Relaxed surfaces of Ag4Ba4Ge2Te9 (Pbam)

Miller indices refer to the conventional cell with roughly a = 8.8 Å, b = 13.8 Å, c = 10.4 Å. A slab's termination, or an adsorbate's site, needn't be the most stable one. Unless it was free, the lattice is the bulk crystal's, which may come from another functional.

A (111) slab (16 Ag, 16 Ba, 8 Ge and 36 Te atoms), relaxed in r2SCAN with the first 34 atoms held:
76
Lattice="13.5679 0 0 5.6611 15.3151 0 0 0 29.5702" pbc="T T F"
Ba 11.071 14.248 12.18
Te 9.389 8.225 12.375
Te 2.831 1.461 12.523
Te 5.661 9.119 12.523
Ge 12.911 10.249 12.46
Ge 11.979 7.989 12.587
Te 15.501 10.012 12.672
Ba 13.819 3.99 12.866
Te 6.559 2.131 13.134
Te 10.163 4.462 13.26
Ag 6.984 14.512 13.404
Ge 9.149 2.11 13.45
Ba 6.873 5.885 13.634
Te 3.287 5.57 13.918
Ba 8.241 10.952 14.298
Te 11.897 11.553 14.426
Ag 12.479 0.403 14.703
Ag 15.309 8.06 14.703
Ag 4.153 9.827 14.848
Te 12.698 7.002 14.893
Te 5.204 12.755 14.89
Ba 15.186 12.727 15.313
Te 9.362 14.407 15.413
Te 9.867 0.908 15.652
Ba 4.043 2.588 15.752
Te 14.025 2.56 16.175
Ag 15.076 5.488 16.217
Te 6.531 8.313 16.172
Ag 3.92 7.255 16.362
Ag 6.75 14.912 16.362
Te 7.332 3.762 16.639
Ba 10.988 4.363 16.767
Te 15.942 9.746 17.147
Ba 12.356 9.431 17.431
Te 8.386 8.42 7.981
Ag 10.609 9.466 9.032
Te 9.425 2.099 9.395
Ag 7.724 10.56 9.54
Ba 9.657 5.645 9.883
Te 5.79 5.351 10.029
Te 12.331 11.276 10.131
Ag 6.854 7.965 10.266
Ag 7.182 3.019 10.568
Te 13.039 6.645 10.594
Ba 3.119 7.259 11.018
Te 7.938 12.831 11.102
Ag 9.835 10.82 11.336
Ge 10.091 0.861 11.569
Ba 18.018 12.468 11.574
Ag 4.353 3.622 11.675
Te 14.771 13.813 11.829
Te 12.678 0.774 11.851
Ag 17.672 14.435 17.099
Ge 10.057 13.204 17.597
Te 9.056 10.833 17.694
Te 12.644 13.189 17.877
Ba 5.446 11.346 18.22
Te 3.905 5.229 18.424
Ge 7.3 7.337 18.528
Te 13.585 5.954 18.57
Ba 7.943 1.093 18.849
Ge 6.531 4.997 18.777
Te 9.888 7.093 18.754
Te 16.206 13.793 19.226
Te 6.54 14.56 19.223
Te 4.499 1.457 19.285
Ba 1.423 2.838 19.352
Ag 14.734 11.511 19.477
Ge 9.135 14.425 19.492
Ba 16.03 7.925 19.993
Te 6.143 8.734 20.447
Ag 12.073 12.211 20.471
Te 7.51 3.919 20.827
Ba 9.53 9.701 20.941
Te 13.186 9.701 20.88
Te 9.816 13.16 21.637

A (101) slab (16 Ag, 16 Ba, 8 Ge and 36 Te atoms), relaxed in r2SCAN with the first 30 atoms held:
76
Lattice="13.5679 0 0 0 13.7765 0 0 0 28.9624" pbc="T T F"
Te 4.502 3.021 12.161
Te 11.194 4.305 12.269
Ge 4.419 12.788 12.258
Te 7.037 6.02 12.52
Te 7.009 12.908 12.552
Te 10.737 0 12.809
Te 0.898 0.869 13.065
Te 0.87 7.757 13.098
Te 10.28 9.472 13.349
Ge 3.488 0.989 13.359
Te 3.405 10.756 13.457
Ba 13.317 11.352 13.605
Ag 11.827 6.888 13.73
Ba 6.695 9.312 13.742
Ag 9.414 5.236 14.372
Ag 9.23 12.124 14.59
Ag 6.817 0 15.232
Ba 11.949 2.424 15.221
Ba 5.327 4.464 15.358
Te 1.671 3.868 15.506
Te 8.364 2.583 15.614
Ge 1.589 7.877 15.603
Te 4.206 0.869 15.865
Te 4.179 7.757 15.897
Te 7.907 6.888 16.154
Te 11.635 6.02 16.41
Te 11.608 12.908 16.443
Ge 0.657 5.9 16.704
Te 7.45 11.193 16.694
Te 0.575 9.909 16.802
Te 0.621 2.536 8.15
Te 9.94 1.006 8.706
Ba 11.17 4.469 8.719
Ba 4.059 2.605 8.751
Te 7.448 3.768 8.826
Ag 12.511 13.759 8.907
Te 9.953 7.851 9.049
Te 3.698 6.026 9.515
Te 0.086 6.872 9.49
Ge 7.465 7.776 9.521
Ag 1.492 12.788 9.658
Te 4.13 12.914 9.664
Te 13.039 11.078 9.873
Ge 6.227 5.713 9.99
Te 6.323 9.917 10.068
Ba 2.543 9.278 10.258
Ba 9.65 11.612 10.336
Ag 0.719 1.514 10.532
Ag 11.441 1.849 10.859
Ag 12.058 8.419 11.171
Ba 1.261 4.608 11.834
Ag 9.581 7.008 11.805
Ba 8.162 2.379 11.964
Ba 10.482 9.267 16.999
Ba 3.815 11.496 17.129
Ag 9.063 0.119 17.158
Ag 6.587 1.531 17.791
Ag 7.203 8.737 18.103
Ag 4.357 8.402 18.43
Ba 8.994 4.723 18.626
Ba 2.534 2.39 18.704
Te 12.321 3.029 18.894
Ge 12.417 12.602 18.973
Te 5.605 4.19 19.089
Ag 3.585 5.9 19.304
Te 0.946 6.025 19.298
Ge 11.179 0.888 19.441
Te 1.378 12.914 19.448
Te 4.99 13.76 19.473
Te 8.691 0.963 19.913
Ag 6.133 6.871 20.056
Te 11.196 10.656 20.137
Ba 1.017 9.493 20.211
Ba 7.474 11.357 20.243
Te 8.704 7.895 20.257
Te 4.455 9.424 20.812

A (111) slab (16 Ag, 16 Ba, 8 Ge and 36 Te atoms), relaxed in r2SCAN with the first 26 atoms held:
76
Lattice="13.5679 0 0 5.6611 15.3151 0 0 0 27.7362" pbc="T T F"
Te 6.559 2.131 11.639
Te 10.163 4.462 11.765
Ag 6.984 14.512 11.91
Ge 9.149 2.11 11.956
Ba 6.873 5.885 12.14
Te 3.287 5.57 12.424
Ba 8.241 10.952 12.804
Te 11.897 11.553 12.931
Ag 12.479 0.403 13.209
Ag 15.309 8.06 13.209
Te 12.698 7.002 13.398
Ag 4.153 9.827 13.353
Te 5.204 12.755 13.395
Ba 15.186 12.727 13.818
Te 9.362 14.407 13.918
Te 9.867 0.908 14.157
Ba 4.043 2.588 14.258
Te 14.025 2.56 14.681
Ag 15.076 5.488 14.722
Te 6.531 8.313 14.677
Ag 3.92 7.255 14.867
Ag 6.75 14.912 14.867
Te 7.332 3.762 15.144
Ba 10.988 4.363 15.272
Te 15.942 9.746 15.652
Ba 12.356 9.431 15.936
Te 9.472 2.101 7.903
Te 6.347 5.71 8.187
Ba 9.936 5.5 8.511
Te 12.127 11.214 8.608
Te 2.53 3.011 8.882
Ag 7.319 3.172 9.137
Te 13.224 6.518 9.126
Ag 7.31 7.966 9.294
Ba 3.195 7.173 9.459
Ag 9.591 10.597 9.522
Te 7.954 12.777 9.752
Ag 4.806 4.072 9.897
Ge 10.086 0.835 10.081
Ba 18.073 12.487 10.072
Te 14.773 13.796 10.273
Te 12.661 0.736 10.367
Ba 11.083 14.074 10.572
Te 9.542 8.187 10.915
Ge 12.902 10.322 10.861
Ge 12.176 7.966 11.01
Te 5.561 9.211 11.002
Te 2.894 1.422 11.146
Te 15.495 10.017 11.127
Ba 13.833 3.862 11.423
Ge 10.075 13.277 16.131
Ag 12.159 0.652 16.224
Te 9.1 10.838 16.168
Te 12.688 13.225 16.351
Ba 5.396 11.488 16.593
Te 3.759 5.236 16.94
Ge 7.123 7.36 17.062
Ge 6.363 4.994 17.229
Te 13.607 6.03 17.211
Te 16.319 13.639 17.172
Te 9.779 7.097 17.407
Ba 8.22 1.117 17.451
Te 6.771 14.396 17.833
Te 4.547 1.341 17.855
Ag 14.605 11.603 17.921
Ba 1.224 2.637 17.981
Te 11.331 2.44 18.302
Ge 9.398 14.222 18.253
Ba 16.044 8.027 18.502
Ag 9.608 4.544 18.56
Ag 12.246 7.76 18.805
Te 5.99 8.815 18.944
Ag 11.376 12.519 18.862
Ba 9.237 9.893 19.37
Te 7.075 4.03 19.467
Te 12.884 10.24 19.682

A (110) slab (16 Ag, 16 Ba, 8 Ge and 36 Te atoms), relaxed in r2SCAN with the first 30 atoms held:
76
Lattice="10.3575 0 0 0 16.3279 0 0 0 30.5892" pbc="T T F"
Te 0 7.264 12.795
Ag 0 10.375 12.846
Te 5.179 7.708 12.91
Ge 5.179 5.151 13.144
Te 3.012 10.971 13.37
Te 7.346 10.971 13.37
Ba 2.483 0.875 13.508
Ba 7.874 0.875 13.508
Te 0 14.668 13.989
Te 3.012 4.272 14.302
Te 7.346 4.272 14.302
Te 5.179 14.961 14.343
Ag 0 4.999 14.62
Ba 2.483 7.903 15.295
Ba 7.874 7.903 15.295
Te 0 2.352 15.703
Te 0 10.516 15.703
Ba 2.483 13.13 16.111
Ba 7.874 13.13 16.111
Ag 0 16.033 16.785
Te 3.012 0.432 17.103
Te 7.346 0.432 17.103
Te 5.179 6.071 17.062
Te 0 6.364 17.416
Ba 2.483 3.829 17.897
Ba 7.874 3.829 17.897
Te 3.012 10.062 18.035
Te 7.346 10.062 18.035
Ge 5.179 15.881 18.261
Te 5.179 13.324 18.495
Te 10.047 15.67 7.767
Te 10.306 7.815 8.156
Ba 8.052 12.789 8.244
Ba 2.237 1.502 9.059
Ba 7.915 1.691 9.123
Te 5.306 10.779 9.525
Te 2.971 5.116 9.571
Te 7.321 5.159 9.594
Ag 0.418 14.034 9.839
Ag 0.031 5.979 10.079
Te 10.354 11.235 10.088
Ba 2.464 8.643 10.396
Ba 7.906 8.549 10.541
Te 3.043 14.854 10.608
Te 7.328 14.865 10.735
Ge 5.146 4.353 10.823
Te 5.1 1.766 11.06
Te 10.327 2.177 11.374
Ge 5.147 14.061 11.926
Ag 1.499 4.541 11.971
Ag 8.847 4.575 11.957
Ge 5.197 11.589 12.006
Ag 8.996 12.963 12.067
Ag 1.512 13.005 12.221
Ag 0.001 10.478 18.546
Te 0.06 13.774 18.679
Ag 1.34 0.179 19.435
Ge 5.167 9.431 19.421
Ag 8.769 15.884 19.411
Ge 5.22 6.939 19.524
Ag 1.375 8.083 19.514
Ag 8.803 8.246 19.774
Ag 10.084 5.642 20.085
Te 0.114 2.836 20.347
Te 5.534 2.842 20.523
Ge 5.147 0.258 20.606
Te 3.019 6.129 20.743
Ba 7.824 12.196 20.713
Ba 2.589 12.306 20.729
Te 7.303 6.169 20.882
Ag 8.125 1.777 21.045
Te 0.075 10.018 21.329
Te 2.911 15.905 21.748
Te 5.172 10.317 21.832
Te 7.239 15.583 21.809
Ba 2.761 3.022 22.323

A (121) slab (24 Ag, 24 Ba, 12 Ge and 54 Te atoms), relaxed in r2SCAN with the first 53 atoms held:
114
Lattice="13.5679 0 0 -2.2457 19.2051 0 0 0 30.9936" pbc="T T F"
Te 10.163 4.949 12.337
Ag 12.479 0.642 12.436
Te 9.389 8.801 12.676
Te 1.455 18.381 12.699
Ge 11.979 8.51 12.803
Te 8.035 13.41 12.885
Ba 6.873 6.183 13.139
Te 5.661 9.603 13.097
Ba 4.449 13.022 13.056
Te 3.287 5.795 13.31
Ge -0.657 10.695 13.391
Te 9.867 0.824 13.495
Te 1.933 10.405 13.518
Ag -1.156 18.563 13.758
Te 1.159 14.256 13.857
Ba 4.043 2.389 14.117
Ba 11.071 14.581 14.379
Ge 2.173 16.549 14.413
Te 0.457 2.229 14.51
Te 12.698 6.85 14.684
Te 4.764 16.43 14.707
Ag 1.741 7.914 14.836
Te 7.332 3.226 15.327
Ag 12.245 0.096 15.37
Ba 8.241 10.787 15.357
Ag 1.508 4.997 15.467
Ag 4.153 9.547 15.527
Te 8.492 16.874 15.497
Ba 10.988 3.757 15.636
Ag 6.984 14.448 15.624
Te 11.897 11.318 15.667
Ag 3.92 6.63 16.158
Te 6.531 7.694 16.309
Te -1.348 17.319 16.286
Te 5.204 12.314 16.484
Ge 1.242 17.2 16.58
Ba 5.912 19.168 16.615
Ba 1.619 12.155 16.877
Te 4.502 0.288 17.137
Ag 4.572 15.186 17.235
Te 3.728 4.139 17.475
Te 9.362 13.719 17.498
Ge 6.318 3.848 17.602
Te 2.374 8.749 17.684
Ba 1.212 1.522 17.938
Te 0 4.941 17.896
Ba 12.356 8.361 17.855
Te 11.194 1.134 18.109
Ge 7.25 6.034 18.19
Te 9.84 5.743 18.317
Te 1.96 15.368 18.294
Ag 6.75 13.902 18.558
Te 9.066 9.595 18.656
Te 9.371 3.858 7.923
Te 11.09 14.395 8.316
Te 8.12 14.661 8.359
Te 0.13 18.062 8.397
Ba 10.258 17.749 8.513
Ge 5.357 14.227 8.841
Te 6.796 18.855 9.065
Ag 7.18 4.471 9.397
Ge 10.05 1.974 9.575
Ba 9.795 6.926 9.587
Te 4.919 11.666 9.609
Ba 5.296 0.035 9.65
Te 6.185 7.092 9.67
Te 12.649 1.88 9.822
Ag 7.371 12.728 10.244
Te -0.479 7.778 10.53
Ag 4.574 4.91 10.598
Ag 6.941 9.823 10.621
Ba 0.184 15.53 10.632
Te 4.037 15.668 10.614
Ag 1.432 0.117 10.704
Te 2.98 2.638 10.655
Ag 9.889 14.19 10.788
Ba 3.199 8.454 10.999
Te -1.373 12.285 11.43
Te 6.554 2.765 11.53
Ag 9.572 11.348 11.656
Ge 9.15 2.623 11.756
Ba 0.262 4.497 11.837
Te 10.789 16.985 11.835
Ba 7.249 16.846 12.05
Ba 9.724 16.964 19.026
Ba 5.383 10.032 19.159
Ge 10.088 11.919 19.233
Te 6.103 16.834 19.208
Ag 9.65 3.18 19.327
Te -0.883 11.826 19.488
Te 7.017 2.231 19.629
Ba 2.409 6.035 20.036
Ag 9.273 0.336 20.169
Te 2.699 11.96 20.333
Ag 4.206 14.481 20.317
Ba 2.972 18.208 20.268
Ag 12.268 4.693 20.371
Ag 1.09 9.675 20.373
Te 6.139 6.756 20.461
Te -0.721 18.077 20.453
Ag 11.852 1.804 20.786
Te 6.588 12.661 21.156
Te -0.522 7.485 21.304
Ba 9.452 7.607 21.399
Ge 9.194 12.542 21.424
Ba 0.373 14.577 21.368
Te 0.653 2.932 21.469
Ag 12.054 10.094 21.599
Te 10.211 14.848 21.963
Te 8.744 18.837 22.273
Ge 0.246 0.281 22.414
Ba 6.801 15.9 22.412
Te 3.362 15.84 22.625
Te 9.846 10.653 23.075
